Relaxed structures: MgZn2Cl6

In MgZn2Cl6, every Zn atom was replaced by Cd or Sn. Each began in the structure of MgZn2Cl6, and the atoms and the lattice relaxed within its symmetry.

MgCd2Cl6 (C2/m), relaxed in r2SCAN+rVV10:
{"group": "C2/m", "cell": {"a": 15.937, "b": 3.756, "c": 7.306, "beta": 100.19}, "sites": [["Cd", "4i", 0.1652, 0.5, 0.3309], ["Cl", "4i", 0.002, 0.5, 0.7679], ["Cl", "4i", 0.1598, 0, 0.0776], ["Cl", "4i", 0.1669, 0, 0.5822], ["Mg", "2a", 0, 0, 0]]}

MgCd2Cl6 (C2/m), relaxed in rVV10:
{"group": "C2/m", "cell": {"a": 15.964, "b": 3.808, "c": 7.316, "beta": 99.0}, "sites": [["Cd", "4i", 0.1649, 0.5, 0.3306], ["Cl", "4i", 0.0036, 0.5, 0.7671], ["Cl", "4i", 0.1603, 0, 0.0739], ["Cl", "4i", 0.1656, 0, 0.5849], ["Mg", "2a", 0, 0, 0]]}

MgSn2Cl6 (C2/m), relaxed in r2SCAN+rVV10:
{"group": "C2/m", "cell": {"a": 16.015, "b": 3.893, "c": 7.668, "beta": 91.03}, "sites": [["Cl", "4i", 0.0121, 0.5, 0.2217], ["Cl", "4i", 0.1445, 0, 0.5037], ["Cl", "4i", 0.1504, 0, 0.9874], ["Mg", "2a", 0, 0, 0], ["Sn", "4i", 0.1785, 0.5, 0.2701]]}

MgSn2Cl6 (C2/m), relaxed in rVV10:
{"group": "C2/m", "cell": {"a": 15.94, "b": 3.971, "c": 7.643, "beta": 90.01}, "sites": [["Cl", "4i", 0.0088, 0.5, 0.2229], ["Cl", "4i", 0.146, 0, 0.5143], ["Cl", "4i", 0.1531, 0, 0.988], ["Mg", "2a", 0, 0, 0], ["Sn", "4i", 0.1805, 0.5, 0.2735]]}

MgCd2Cl6 (C2/m), held on the lattice of MgZn2Cl6, relaxed in r2SCAN+rVV10:
{"group": "C2/m", "cell": {"a": 15.523, "b": 3.565, "c": 7.131, "beta": 103.33}, "sites": [["Cd", "4i", 0.1668, 0.5, 0.3304], ["Cl", "4i", 0.0039, 0.5, 0.7614], ["Cl", "4i", 0.1625, 0, 0.5908], ["Cl", "4i", 0.1633, 0, 0.068], ["Mg", "2a", 0, 0, 0]]}

MgCd2Cl6 (C2/m), held on the lattice of MgZn2Cl6, relaxed in rVV10:
{"group": "C2/m", "cell": {"a": 15.588, "b": 3.621, "c": 7.137, "beta": 102.13}, "sites": [["Cd", "4i", 0.1667, 0.5, 0.3295], ["Cl", "4i", 0.0049, 0.5, 0.7607], ["Cl", "4i", 0.1616, 0, 0.5927], ["Cl", "4i", 0.1635, 0, 0.0641], ["Mg", "2a", 0, 0, 0]]}
